Relaxed structures from a DFT study of interstitial O near the interface of SiO2 on Si(110)

They can include metastable forms and reference structures, such as a clean host or a free molecule. Learned potentials proposed many of the starting structures, and made any amorphous part.

A periodic cell (H6O74Si152), relaxed in r2SCAN:
232
Lattice="10.8886 0 0 0 11.5491 0 -0.1241 0.8352 31.0585" pbc="T T T"
Si 1.528 4.108 0.516
Si 1.501 0.321 0.604
Si 7.929 2.159 0.612
Si 7.965 6.082 0.631
Si 2.909 2.205 0.745
Si 2.869 6.054 0.682
Si 1.437 7.904 0.68
Si 2.726 9.874 0.699
Si 6.631 0.21 0.827
Si 6.676 4.134 0.838
Si 8.075 9.929 0.81
Si 6.696 8.037 0.856
Si 9.505 2.204 2.421
Si 0.034 4.118 2.419
Si 9.524 6.043 2.441
Si 0.018 0.304 2.486
Si -0.003 7.963 2.556
Si 9.547 9.914 2.619
Si 4.075 6.046 2.696
Si 3.997 9.889 2.686
Si 5.348 0.256 2.756
Si 4.05 2.213 2.772
Si 5.403 4.122 2.772
Si 5.386 7.999 2.77
Si 8.188 2.201 4.44
Si 8.191 6.046 4.447
Si 1.297 0.288 4.499
Si 1.289 4.131 4.462
Si 1.302 7.97 4.531
Si 8.182 9.907 4.55
Si 6.818 0.278 4.571
Si 2.639 2.212 4.604
Si 6.838 4.125 4.587
Si 2.656 6.048 4.552
Si 6.832 7.976 4.592
Si 2.64 9.903 4.573
Si 10.857 0.281 6.446
Si 9.5 2.201 6.41
Si 10.85 4.131 6.414
Si 9.498 6.056 6.419
Si 5.427 0.283 6.476
Si 4.06 2.21 6.479
Si 5.436 4.129 6.479
Si 4.06 6.048 6.452
Si 5.427 7.975 6.483
Si 10.856 7.975 6.468
Si 4.059 9.905 6.463
Si 9.507 9.904 6.482
Si 8.136 2.204 8.346
Si 1.337 4.13 8.344
Si 1.347 0.28 8.367
Si 6.773 0.281 8.404
Si 2.703 2.208 8.392
Si 6.779 4.131 8.401
Si 2.706 6.052 8.377
Si 8.133 6.06 8.35
Si 1.348 7.978 8.384
Si 6.769 7.98 8.413
Si 2.709 9.904 8.398
Si 8.132 9.904 8.39
Si -0.019 0.277 10.292
Si 5.416 0.281 10.332
Si 4.055 2.207 10.314
Si 9.507 2.2 10.267
Si -0.031 4.136 10.267
Si 5.416 4.132 10.319
Si 4.057 6.058 10.306
Si 9.502 6.065 10.269
Si -0.013 7.982 10.313
Si 5.416 7.984 10.343
Si 4.055 9.906 10.338
Si 9.51 9.902 10.295
Si 2.672 2.211 12.212
Si 8.146 2.197 12.193
Si 1.323 4.144 12.198
Si 6.797 4.128 12.222
Si 2.695 6.062 12.223
Si 8.141 6.065 12.194
Si 8.161 9.903 12.218
Si 1.329 11.824 12.232
Si 1.332 7.989 12.263
Si 6.784 7.995 12.267
Si 2.701 9.91 12.273
Si 6.787 11.818 12.25
Si 4.065 2.199 14.096
Si 9.515 2.202 14.102
Si -0.04 4.14 14.118
Si 5.43 4.111 14.134
Si 4.11 6.062 14.107
Si 9.491 6.073 14.114
Si -0.027 7.981 14.203
Si 5.421 8.002 14.206
Si 4.038 9.915 14.23
Si 9.491 9.907 14.155
Si -0.029 11.826 14.161
Si 5.411 11.846 14.173
Si 1.45 4.117 15.938
Si 2.739 2.175 16.01
Si 8.222 2.22 16.048
Si 2.768 6.038 16.006
Si 8.081 6.073 15.991
Si 8.017 9.954 15.984
Si 6.791 4.112 16.053
Si 1.347 7.909 16.139
Si 1.314 11.846 16.104
Si 6.74 11.909 16.119
Si 6.706 8.007 16.193
Si 2.656 9.886 16.176
Si 9.511 5.851 17.797
Si 0.204 4.175 17.863
Si 9.206 10.292 17.927
Si 4.031 2.25 17.963
Si 9.661 2.365 17.952
Si 5.455 4.116 18.001
Si 4.056 5.999 17.972
Si -0.041 11.903 18.046
Si 0.036 7.646 18.098
Si 5.34 11.877 18.06
Si 5.291 7.97 18.159
Si 3.969 9.984 18.158
O 10.001 8.969 18.36
H 3.108 2.279 19.138
O 8.581 5.473 19.12
O 8.171 10.534 19.148
O 8.61 2.74 19.173
O 0.998 4.373 19.313
O 3.117 5.929 19.322
O 6.36 4.083 19.387
O 0.806 11.517 19.408
O 3.11 10.265 19.549
O 6.111 7.72 19.586
O 6.04 11.907 19.561
Si 7.941 4.113 19.728
Si 1.984 5.26 20.252
Si 7.196 11.051 20.3
Si 0.452 7.751 20.391
Si 1.745 10.607 20.369
O 1.104 9.185 20.79
H 9.962 7.773 20.915
O 1.223 6.463 21.027
Si 6.127 8.228 21.116
O 6.634 9.766 21.11
O 8.235 4.132 21.294
O 7.968 12.009 21.338
O 2.615 4.317 21.379
O 1.928 11.44 21.736
O 4.648 8.206 21.796
O 7.031 7.248 22.061
O 3.213 1.998 22.436
O 5.02 3.95 22.414
Si 3.437 3.596 22.536
Si 8.743 4.602 22.734
O 9.214 6.159 22.798
Si 7.719 0.844 22.885
Si 2.112 0.936 22.956
O 6.64 2.018 23.01
O 9.982 3.701 23.211
Si 8.132 7.278 23.267
O 0.77 1.723 23.414
Si 4.471 8.313 23.403
Si 6.125 3.451 23.499
O 8.459 8.866 23.464
O 9.112 1.229 23.574
O 7.063 11.143 23.631
O 7.414 4.412 23.66
O 3.224 9.246 23.783
Si 10.259 2.29 23.959
O 2.957 4.024 24.035
O 4.144 6.839 24.016
O 5.849 8.901 24.036
Si 7.26 9.681 24.232
O 2.651 11.718 24.275
H 0.361 9.117 24.608
O 0.771 9.985 24.604
O 7.834 6.854 24.827
Si 2.363 10.204 24.767
O 5.364 3.37 24.933
Si 3.866 3.815 25.37
Si 3.59 6.712 25.539
O 10.161 2.555 25.564
O 1.992 7.024 25.606
O 7.6 9.869 25.801
O 10.285 7.178 25.913
O 9.091 4.893 26.122
O 3.899 5.243 26.136
Si 8.81 6.485 26.069
O 3.232 2.668 26.298
O 2.83 9.986 26.308
H 6.728 12.234 26.284
O 4.374 7.842 26.376
Si 9.48 3.446 26.733
Si 0.807 7.037 26.705
Si 6.774 10.866 26.797
O 5.287 10.293 26.949
Si 4.064 9.273 27.071
O 8.138 2.801 27.387
O 8.127 7.038 27.421
O 1.359 1.282 27.578
O 0.914 5.717 27.603
Si 2.638 2.253 27.729
O 1.009 8.267 27.719
O 10.476 3.583 28.006
O 7.458 10.842 28.263
O 9.848 12.005 28.343
O 2.176 3.598 28.513
O 9.675 9.402 28.507
O 3.737 1.458 28.617
Si 0.809 4.458 28.59
O 3.857 8.9 28.634
O 7.364 4.946 28.693
O 5.93 2.818 28.829
Si 7.449 3.347 28.751
Si 7.41 6.544 28.775
Si 0.524 12.103 28.751
O 5.903 7.14 28.861
Si 0.347 9.16 28.87
O 1.099 10.596 28.929
Si 8.922 10.785 28.893
Si 4.76 7.994 29.633
Si 4.807 2.039 29.68
O 8.298 2.909 30.076
O 0.575 4.904 30.128
O 8.293 6.973 30.079
O 0.654 1.32 30.175
O 0.459 8.499 30.338
O 3.763 6.996 30.433
O 5.53 0.88 30.543
O 8.864 10.877 30.501
O 5.518 8.996 30.646
H 3.54 10.703 30.613
O 4.014 3.026 30.69
H 5.591 5.033 30.766

A periodic cell (H6O74Si152, charge +1, net moment 1 μB), relaxed in r2SCAN:
232
Lattice="10.8886 0 0 0 11.5491 0 -0.1241 0.8352 31.0585" pbc="T T T"
Si 1.529 4.102 0.515
Si 1.507 0.32 0.593
Si 7.934 2.157 0.605
Si 7.969 6.08 0.619
Si 2.918 2.201 0.744
Si 2.877 6.05 0.66
Si 1.442 7.902 0.665
Si 2.732 9.869 0.69
Si 6.635 0.207 0.818
Si 6.677 4.134 0.83
Si 6.698 8.037 0.849
Si 8.084 9.925 0.793
Si 9.507 2.197 2.416
Si 0.04 4.108 2.419
Si 9.525 6.036 2.434
Si 0.023 0.292 2.478
Si 0.003 7.95 2.545
Si 9.549 9.906 2.611
Si 5.353 0.242 2.749
Si 4.076 6.039 2.683
Si 3.997 9.881 2.679
Si 4.054 2.204 2.772
Si 5.408 4.111 2.767
Si 5.391 7.987 2.767
Si 8.19 2.183 4.433
Si 8.195 6.029 4.439
Si 1.296 0.275 4.491
Si 1.29 4.119 4.46
Si 2.662 6.029 4.545
Si 1.301 7.956 4.524
Si 8.186 9.887 4.544
Si 6.818 0.264 4.565
Si 2.643 2.192 4.604
Si 6.837 4.115 4.587
Si 6.83 7.963 4.592
Si 2.643 9.883 4.569
Si 10.858 0.255 6.442
Si 9.497 2.185 6.406
Si 10.854 4.107 6.414
Si 9.496 6.038 6.412
Si 5.429 0.259 6.47
Si 4.057 2.191 6.481
Si 5.436 4.104 6.481
Si 4.056 6.031 6.454
Si 10.859 7.949 6.466
Si 5.427 7.951 6.485
Si 4.054 9.887 6.463
Si 9.505 9.885 6.481
Si 8.139 2.174 8.347
Si 1.332 4.108 8.349
Si 8.135 6.027 8.344
Si 1.337 0.258 8.368
Si 6.771 0.257 8.398
Si 2.701 2.178 8.395
Si 6.774 4.107 8.406
Si 2.705 6.023 8.383
Si 1.34 7.955 8.389
Si 6.765 7.956 8.417
Si 2.706 9.874 8.398
Si 8.133 9.871 8.395
Si 4.049 2.177 10.318
Si 9.5 2.178 10.275
Si -0.027 4.101 10.28
Si 5.416 4.095 10.329
Si 4.052 6.028 10.317
Si 9.496 6.033 10.265
Si -0.017 7.945 10.322
Si 5.416 7.947 10.349
Si 4.047 9.876 10.339
Si 9.498 9.871 10.31
Si -0.028 11.789 10.296
Si 5.415 11.793 10.324
Si 2.667 2.159 12.217
Si 8.139 2.168 12.203
Si 1.327 4.107 12.215
Si 6.777 4.101 12.247
Si 2.7 6.022 12.243
Si 8.139 6.025 12.186
Si 8.148 9.863 12.238
Si 1.316 11.785 12.233
Si 6.781 11.791 12.237
Si 1.325 7.945 12.274
Si 6.773 7.956 12.28
Si 2.694 9.864 12.276
Si 4.042 2.151 14.109
Si 9.51 2.168 14.111
Si -0.035 4.094 14.137
Si 9.48 6.02 14.106
Si 5.386 4.06 14.155
Si 4.074 6.034 14.16
Si -0.032 7.934 14.216
Si 5.424 7.958 14.23
Si 4.048 9.877 14.22
Si 9.493 9.859 14.171
Si -0.037 11.78 14.164
Si 5.42 11.797 14.159
Si 7.995 5.951 15.909
Si 2.72 2.146 16.03
Si 1.4 4.096 16.008
Si 8.22 2.165 16.058
Si 6.715 4.007 16.085
Si 2.716 6.024 16.07
Si 8.105 9.869 16.068
Si 1.325 11.817 16.086
Si 6.795 11.816 16.068
Si 6.729 7.946 16.209
Si 1.31 7.953 16.179
Si 2.684 9.874 16.164
Si 9.246 5.706 17.825
Si 0.131 4.2 17.944
Si 4.025 2.087 17.974
Si 9.64 2.306 17.983
Si 4.048 5.93 18.011
Si 9.453 10.137 17.953
Si 5.446 11.76 17.992
Si 5.379 3.97 18.073
Si -0.046 8.272 18.116
Si 4.007 9.928 18.147
Si 0.027 11.893 18.054
Si 5.301 7.89 18.164
O 9.595 7.204 18.295
O 8.214 5.176 18.959
H 3.114 2.067 19.159
O 8.553 2.518 19.211
O 3.091 5.965 19.343
O 8.54 10.194 19.327
O 6.372 11.719 19.349
O 0.972 4.395 19.36
O 0.901 11.58 19.415
O 6.203 3.728 19.499
O 3.166 10.272 19.533
O 6.09 7.656 19.602
Si 7.797 3.846 19.762
Si 1.903 5.382 20.261
Si 7.418 10.886 20.258
Si 0.41 8.071 20.402
Si 1.86 10.714 20.403
O 1.056 6.636 20.821
H 9.936 8.099 20.966
O 1.215 9.348 20.98
Si 6.111 8.194 21.123
O 6.688 9.704 21.087
O 8.265 4.045 21.27
O 8.051 11.934 21.307
O 2.512 4.569 21.501
O 2.098 11.605 21.707
O 4.626 8.251 21.786
O 6.969 7.207 22.093
O 4.989 4.074 22.41
O 3.172 2.192 22.462
Si 3.394 3.784 22.578
Si 8.742 4.59 22.704
O 9.183 6.157 22.729
Si 7.7 0.862 22.811
O 6.592 2.033 22.834
Si 2.153 1.053 22.973
O 10.007 3.744 23.217
Si 8.116 7.269 23.253
O 0.745 1.719 23.417
Si 6.102 3.451 23.426
Si 4.455 8.364 23.397
O 8.434 8.864 23.428
O 9.053 1.313 23.541
O 7.413 4.381 23.623
O 7.053 11.177 23.593
O 3.219 9.31 23.777
Si 10.242 2.315 23.949
O 4.138 6.888 24.008
O 5.838 8.942 24.024
O 2.96 4.159 24.102
Si 7.254 9.712 24.195
O 2.719 11.813 24.271
H 0.375 9.26 24.591
O 0.795 10.122 24.6
O 7.864 6.844 24.816
Si 2.394 10.301 24.76
O 5.361 3.319 24.87
Si 3.917 3.856 25.386
Si 3.636 6.732 25.546
O 10.152 2.552 25.559
O 2.03 6.983 25.635
O 7.611 9.902 25.762
O 10.312 7.174 25.915
O 9.102 4.896 26.126
Si 8.834 6.488 26.064
O 4.041 5.284 26.15
H 6.763 0.719 26.269
O 3.26 2.725 26.318
O 2.851 10.049 26.301
O 4.393 7.894 26.364
Si 9.484 3.446 26.729
Si 0.831 7.035 26.712
Si 6.797 10.896 26.77
O 5.306 10.339 26.94
Si 4.081 9.322 27.058
O 8.141 2.808 27.389
O 8.142 7.045 27.412
O 1.378 1.302 27.569
O 0.906 5.738 27.648
Si 2.651 2.279 27.732
O 1.039 8.287 27.7
O 10.485 3.577 28.001
O 7.481 10.851 28.238
O 9.867 12.017 28.336
O 2.179 3.61 28.536
O 9.697 9.412 28.495
O 3.743 1.471 28.619
Si 0.803 4.458 28.602
O 3.876 8.936 28.623
O 7.371 4.957 28.703
Si 0.544 12.116 28.736
O 5.94 2.828 28.84
Si 7.458 3.358 28.75
Si 7.418 6.557 28.762
O 5.912 7.154 28.852
Si 0.37 9.172 28.851
O 1.119 10.61 28.926
Si 8.94 10.793 28.875
Si 4.765 8.01 29.613
Si 4.816 2.043 29.679
O 8.309 2.917 30.076
O 0.554 4.882 30.148
O 8.296 6.987 30.073
O 0.668 1.327 30.168
O 0.476 8.502 30.32
O 3.761 7.01 30.409
O 5.536 0.875 30.537
O 8.869 10.88 30.487
O 5.518 8.996 30.648
H 3.554 10.706 30.611
O 4.03 3.023 30.703
H 5.585 5.029 30.765

A periodic cell (H6O74Si152), relaxed in r2SCAN:
232
Lattice="10.8886 0 0 0 11.5491 0 -0.1241 0.8352 31.0585" pbc="T T T"
Si 1.529 4.102 0.511
Si 1.502 0.315 0.6
Si 7.93 2.153 0.608
Si 7.967 6.076 0.627
Si 2.91 2.2 0.74
Si 2.871 6.048 0.677
Si 1.438 7.898 0.677
Si 2.727 9.867 0.694
Si 6.632 0.204 0.823
Si 6.677 4.128 0.833
Si 8.076 9.923 0.806
Si 6.697 8.03 0.852
Si 9.506 2.198 2.416
Si 0.035 4.112 2.414
Si 9.526 6.037 2.437
Si 0.019 0.298 2.482
Si -0.001 7.957 2.552
Si 9.549 9.908 2.615
Si 4.076 6.04 2.691
Si 3.998 9.883 2.681
Si 5.348 0.251 2.752
Si 4.051 2.207 2.767
Si 5.404 4.116 2.767
Si 5.387 7.993 2.766
Si 8.189 2.195 4.435
Si 8.192 6.04 4.443
Si 1.298 0.282 4.494
Si 1.29 4.125 4.457
Si 2.657 6.041 4.547
Si 1.304 7.963 4.527
Si 8.183 9.901 4.545
Si 6.819 0.272 4.566
Si 2.641 2.206 4.6
Si 6.839 4.119 4.582
Si 6.833 7.97 4.588
Si 2.641 9.897 4.568
Si 10.858 0.275 6.441
Si 9.501 2.196 6.405
Si 10.851 4.126 6.409
Si 4.061 6.042 6.447
Si 9.499 6.051 6.414
Si 5.428 0.278 6.471
Si 4.061 2.204 6.474
Si 5.437 4.123 6.474
Si 5.428 7.969 6.478
Si 10.858 7.969 6.464
Si 4.06 9.899 6.458
Si 9.509 9.898 6.476
Si 8.138 2.199 8.341
Si 1.338 4.125 8.338
Si 8.134 6.054 8.345
Si 1.348 0.274 8.362
Si 6.774 0.275 8.399
Si 2.704 2.202 8.386
Si 6.78 4.125 8.396
Si 2.707 6.046 8.372
Si 1.349 7.972 8.38
Si 6.771 7.974 8.408
Si 2.71 9.899 8.393
Si 8.133 9.898 8.384
Si 4.056 2.201 10.308
Si 9.508 2.194 10.262
Si -0.03 4.13 10.262
Si 5.418 4.126 10.314
Si 4.058 6.052 10.301
Si 9.504 6.059 10.264
Si -0.012 7.976 10.308
Si 5.417 7.978 10.337
Si 4.057 9.9 10.332
Si 9.511 9.897 10.289
Si -0.018 11.82 10.287
Si 5.418 11.824 10.327
Si 2.673 2.206 12.206
Si 8.146 2.192 12.188
Si 1.324 4.138 12.192
Si 6.798 4.123 12.217
Si 2.696 6.056 12.218
Si 8.143 6.059 12.188
Si 8.161 9.897 12.211
Si 1.331 11.818 12.226
Si 6.788 11.812 12.245
Si 1.333 7.983 12.258
Si 6.785 7.989 12.261
Si 2.702 9.904 12.268
Si 4.066 2.193 14.088
Si 9.516 2.195 14.097
Si -0.04 4.134 14.112
Si 5.43 4.106 14.129
Si 4.108 6.057 14.104
Si 9.491 6.066 14.108
Si 9.491 9.901 14.148
Si -0.027 7.975 14.198
Si 5.423 7.995 14.201
Si 4.041 9.908 14.224
Si -0.028 11.819 14.155
Si 5.411 11.84 14.168
Si 1.451 4.11 15.932
Si 2.741 2.169 16.001
Si 8.223 2.213 16.043
Si 6.793 4.105 16.048
Si 2.764 6.035 16.003
Si 8.084 6.066 15.987
Si 8.016 9.951 15.975
Si 1.342 7.908 16.137
Si 1.318 11.839 16.096
Si 6.738 11.904 16.115
Si 6.709 8 16.188
Si 2.659 9.88 16.17
Si 9.516 5.831 17.791
Si 9.662 2.346 17.947
Si 0.207 4.155 17.858
Si 9.204 10.28 17.92
Si 4.03 2.243 17.955
Si 5.456 4.107 17.995
Si 4.057 5.991 17.965
Si -0.035 11.883 18.038
Si 0.027 7.637 18.095
Si 5.338 11.87 18.056
Si 5.294 7.961 18.152
Si 3.971 9.975 18.152
O 9.955 8.933 18.36
H 3.106 2.274 19.129
O 8.584 5.457 19.114
O 8.171 10.555 19.135
O 8.613 2.724 19.169
O 1.001 4.36 19.307
O 3.117 5.922 19.315
O 6.362 4.069 19.38
O 0.811 11.504 19.401
O 3.114 10.251 19.546
O 6.114 7.712 19.578
O 6.031 11.902 19.561
Si 7.943 4.097 19.722
Si 1.985 5.251 20.245
Si 7.195 11.052 20.294
Si 0.45 7.743 20.387
Si 1.749 10.596 20.365
O 1.106 9.175 20.786
H 9.963 7.765 20.916
O 1.221 6.452 21.017
Si 6.133 8.221 21.108
O 6.643 9.758 21.098
O 8.233 4.117 21.289
O 7.964 12.008 21.335
O 2.619 4.31 21.373
O 1.931 11.43 21.731
O 4.655 8.201 21.79
O 7.037 7.242 22.053
O 3.212 1.991 22.43
O 5.021 3.941 22.411
Si 3.438 3.588 22.531
Si 8.743 4.591 22.728
O 9.216 6.148 22.791
Si 7.717 0.836 22.884
Si 2.112 0.927 22.95
O 6.636 2.007 23.016
O 9.983 3.691 23.206
Si 8.136 7.269 23.26
O 0.769 1.712 23.408
Si 4.477 8.306 23.398
Si 6.125 3.444 23.498
O 8.466 8.856 23.459
O 9.111 1.22 23.573
O 7.065 11.131 23.625
O 7.416 4.403 23.656
O 3.233 9.242 23.778
Si 10.259 2.28 23.955
O 2.957 4.016 24.029
O 4.145 6.832 24.011
O 5.857 8.887 24.033
Si 7.266 9.67 24.227
O 2.654 11.712 24.27
H 0.371 9.106 24.595
O 0.776 9.975 24.596
O 7.838 6.844 24.82
Si 2.368 10.197 24.761
O 5.363 3.367 24.932
Si 3.864 3.809 25.366
Si 3.59 6.707 25.533
O 10.164 2.548 25.56
O 1.993 7.023 25.6
O 7.607 9.86 25.796
O 10.287 7.171 25.91
O 9.094 4.886 26.118
O 3.895 5.238 26.131
Si 8.812 6.477 26.065
O 3.231 2.662 26.294
O 2.832 9.98 26.303
H 6.736 12.226 26.276
O 4.376 7.836 26.371
Si 9.482 3.438 26.729
Si 0.809 7.031 26.701
Si 6.778 10.858 26.79
O 5.29 10.287 26.938
Si 4.068 9.267 27.064
O 8.14 2.794 27.383
O 8.128 7.031 27.416
O 1.361 1.274 27.575
O 0.919 5.708 27.595
Si 2.639 2.245 27.725
O 1.011 8.257 27.719
O 10.478 3.576 28.002
O 7.459 10.834 28.258
O 9.849 11.998 28.339
O 2.177 3.59 28.511
O 9.676 9.395 28.502
O 3.74 1.451 28.612
Si 0.811 4.451 28.585
O 3.863 8.897 28.629
Si 7.451 3.34 28.748
O 7.365 4.939 28.69
Si 0.525 12.096 28.747
O 5.932 2.811 28.826
Si 7.411 6.538 28.77
O 5.905 7.133 28.857
Si 0.348 9.152 28.867
O 1.099 10.588 28.926
Si 8.923 10.777 28.889
Si 4.762 7.989 29.629
Si 4.809 2.032 29.676
O 8.3 2.902 30.072
O 0.577 4.9 30.123
O 8.295 6.967 30.074
O 0.654 1.313 30.171
O 0.457 8.493 30.336
O 3.763 6.992 30.427
O 5.532 0.873 30.539
O 8.864 10.869 30.496
O 5.521 8.991 30.642
H 3.541 10.696 30.608
O 4.015 3.019 30.685
H 5.592 5.027 30.761

A periodic cell (H6O74Si152), relaxed in r2SCAN:
232
Lattice="10.8886 0 0 0 11.5491 0 -0.1241 0.8352 31.0585" pbc="T T T"
Si 1.526 4.109 0.529
Si 1.503 0.326 0.61
Si 7.929 2.166 0.619
Si 7.964 6.087 0.632
Si 2.87 6.06 0.673
Si 1.438 7.909 0.679
Si 2.726 9.878 0.705
Si 6.634 0.213 0.828
Si 2.91 2.209 0.758
Si 6.673 4.14 0.842
Si 8.077 9.932 0.807
Si 6.696 8.042 0.861
Si 9.504 2.203 2.428
Si 0.033 4.117 2.431
Si 9.522 6.041 2.444
Si 0.015 0.301 2.49
Si -0.004 7.96 2.555
Si 9.546 9.911 2.621
Si 4.072 6.043 2.694
Si 3.996 9.887 2.691
Si 5.348 0.252 2.758
Si 4.052 2.209 2.783
Si 5.402 4.121 2.778
Si 5.385 7.996 2.774
Si 8.184 2.193 4.446
Si 8.188 6.038 4.45
Si 1.293 0.279 4.503
Si 1.287 4.123 4.473
Si 1.299 7.961 4.534
Si 6.816 0.268 4.573
Si 2.637 2.203 4.612
Si 6.834 4.118 4.595
Si 2.654 6.04 4.554
Si 6.828 7.967 4.598
Si 2.636 9.895 4.577
Si 8.18 9.897 4.554
Si 9.495 2.188 6.417
Si 10.847 4.118 6.424
Si 9.493 6.042 6.421
Si 5.422 0.269 6.477
Si 10.851 0.267 6.451
Si 4.054 2.195 6.488
Si 5.43 4.115 6.487
Si 4.054 6.034 6.46
Si 5.421 7.961 6.489
Si 10.852 7.96 6.473
Si 4.053 9.891 6.468
Si 9.503 9.889 6.489
Si 8.126 6.039 8.35
Si 1.337 0.26 8.374
Si 6.768 0.261 8.404
Si 2.695 2.188 8.4
Si 8.131 2.186 8.354
Si 1.331 4.111 8.355
Si 6.771 4.111 8.411
Si 2.7 6.033 8.388
Si 1.34 7.958 8.393
Si 6.763 7.959 8.42
Si 2.701 9.885 8.402
Si 8.125 9.882 8.399
Si 4.047 2.181 10.321
Si 9.498 2.18 10.278
Si -0.034 4.112 10.282
Si 5.409 4.106 10.333
Si 4.05 6.032 10.32
Si 9.494 6.037 10.267
Si -0.023 7.955 10.322
Si 4.046 9.879 10.341
Si 9.497 9.874 10.311
Si -0.035 11.799 10.297
Si 5.407 11.804 10.326
Si 5.409 7.958 10.351
Si 2.66 2.17 12.217
Si 8.133 2.177 12.204
Si 1.323 4.112 12.216
Si 6.776 4.105 12.248
Si 2.694 6.032 12.244
Si 8.134 6.035 12.188
Si 8.143 9.873 12.237
Si 1.314 11.789 12.232
Si 6.779 11.794 12.237
Si 1.322 7.949 12.273
Si 6.771 7.96 12.278
Si 2.687 9.875 12.274
Si 4.039 2.156 14.107
Si 9.508 2.173 14.111
Si -0.041 4.104 14.136
Si 9.477 6.025 14.106
Si 5.382 4.069 14.155
Si 4.072 6.039 14.159
Si -0.037 7.943 14.214
Si 5.417 7.968 14.227
Si 4.044 9.882 14.216
Si 9.489 9.864 14.169
Si -0.043 11.789 14.161
Si 5.414 11.807 14.156
Si 7.994 5.962 15.914
Si 2.714 2.152 16.027
Si 1.397 4.1 16.007
Si 8.216 2.174 16.056
Si 6.714 4.014 16.083
Si 2.711 6.03 16.069
Si 8.098 9.878 16.066
Si 1.321 11.821 16.084
Si 6.791 11.823 16.066
Si 1.307 7.956 16.176
Si 6.724 7.952 16.206
Si 2.678 9.88 16.162
Si 9.245 5.712 17.827
Si 0.126 4.206 17.939
Si 9.448 10.142 17.948
Si 4.021 2.095 17.97
Si 9.638 2.311 17.979
Si 4.046 5.934 18.007
Si 5.44 11.768 17.988
Si 0.021 11.899 18.049
Si 5.378 3.977 18.066
Si -0.05 8.28 18.112
Si 4.003 9.936 18.143
Si 5.295 7.897 18.159
O 9.6 7.204 18.314
O 8.215 5.182 18.967
H 3.116 2.08 19.16
O 8.555 2.522 19.215
O 3.095 5.962 19.349
O 8.538 10.204 19.329
O 0.966 4.399 19.361
O 0.892 11.585 19.417
O 6.361 11.723 19.353
O 6.2 3.732 19.497
O 3.165 10.282 19.535
O 6.082 7.662 19.604
Si 7.793 3.849 19.758
Si 1.898 5.387 20.256
Si 7.412 10.892 20.255
Si 0.41 8.08 20.395
Si 1.855 10.721 20.399
O 1.057 6.645 20.819
H 9.941 8.107 20.971
O 1.217 9.355 20.983
Si 6.106 8.201 21.121
O 6.688 9.71 21.091
O 8.251 4.044 21.273
O 8.041 11.94 21.31
O 2.499 4.574 21.506
O 2.089 11.612 21.708
O 4.623 8.26 21.791
O 6.961 7.213 22.098
O 4.977 4.078 22.413
O 3.16 2.198 22.474
Si 3.381 3.791 22.581
Si 8.73 4.592 22.703
O 9.174 6.159 22.73
Si 7.689 0.866 22.813
O 6.578 2.035 22.842
Si 2.14 1.056 22.975
O 9.995 3.748 23.221
Si 8.109 7.273 23.255
O 0.731 1.722 23.421
Si 6.09 3.455 23.428
Si 4.452 8.369 23.4
O 8.429 8.868 23.432
O 9.04 1.319 23.547
O 7.402 4.385 23.625
O 7.045 11.18 23.597
O 3.218 9.318 23.783
Si 10.23 2.321 23.955
O 4.13 6.895 24.012
O 5.834 8.944 24.032
O 2.95 4.168 24.106
Si 7.25 9.716 24.199
O 2.704 11.817 24.275
H 0.376 9.251 24.605
O 0.791 10.116 24.607
O 7.86 6.848 24.819
Si 2.389 10.304 24.766
O 5.35 3.327 24.873
Si 3.906 3.862 25.39
O 10.142 2.559 25.564
Si 3.627 6.74 25.55
O 2.022 6.992 25.641
O 7.611 9.908 25.764
O 10.305 7.182 25.921
O 9.097 4.902 26.131
Si 8.827 6.494 26.072
O 4.03 5.29 26.154
H 6.763 0.722 26.272
O 3.25 2.73 26.32
O 2.85 10.056 26.306
O 4.387 7.9 26.366
Si 9.477 3.452 26.739
Si 0.823 7.044 26.721
Si 6.797 10.899 26.775
O 5.305 10.343 26.939
Si 4.079 9.327 27.065
O 8.135 2.814 27.397
O 8.133 7.053 27.418
O 1.372 1.311 27.577
Si 2.646 2.287 27.739
O 0.897 5.744 27.652
O 1.035 8.295 27.706
O 10.482 3.585 28.006
O 7.481 10.856 28.241
O 9.863 12.024 28.347
O 2.176 3.622 28.535
O 9.696 9.42 28.497
O 3.741 1.48 28.621
Si 0.798 4.466 28.613
O 3.875 8.942 28.627
O 7.365 4.963 28.697
Si 0.54 12.124 28.749
O 5.93 2.838 28.843
Si 7.45 3.365 28.761
Si 7.411 6.563 28.771
O 5.905 7.16 28.854
Si 0.368 9.181 28.862
O 1.117 10.618 28.925
Si 8.937 10.798 28.887
Si 4.761 8.016 29.625
Si 4.81 2.052 29.689
O 8.301 2.925 30.083
O 8.291 6.989 30.079
O 0.667 1.335 30.177
O 0.553 4.892 30.155
O 0.473 8.514 30.328
O 3.754 7.02 30.417
O 5.535 0.886 30.542
O 8.863 10.879 30.495
H 3.542 10.709 30.62
O 4.016 3.03 30.705
O 5.52 9.006 30.651
H 5.587 5.039 30.772
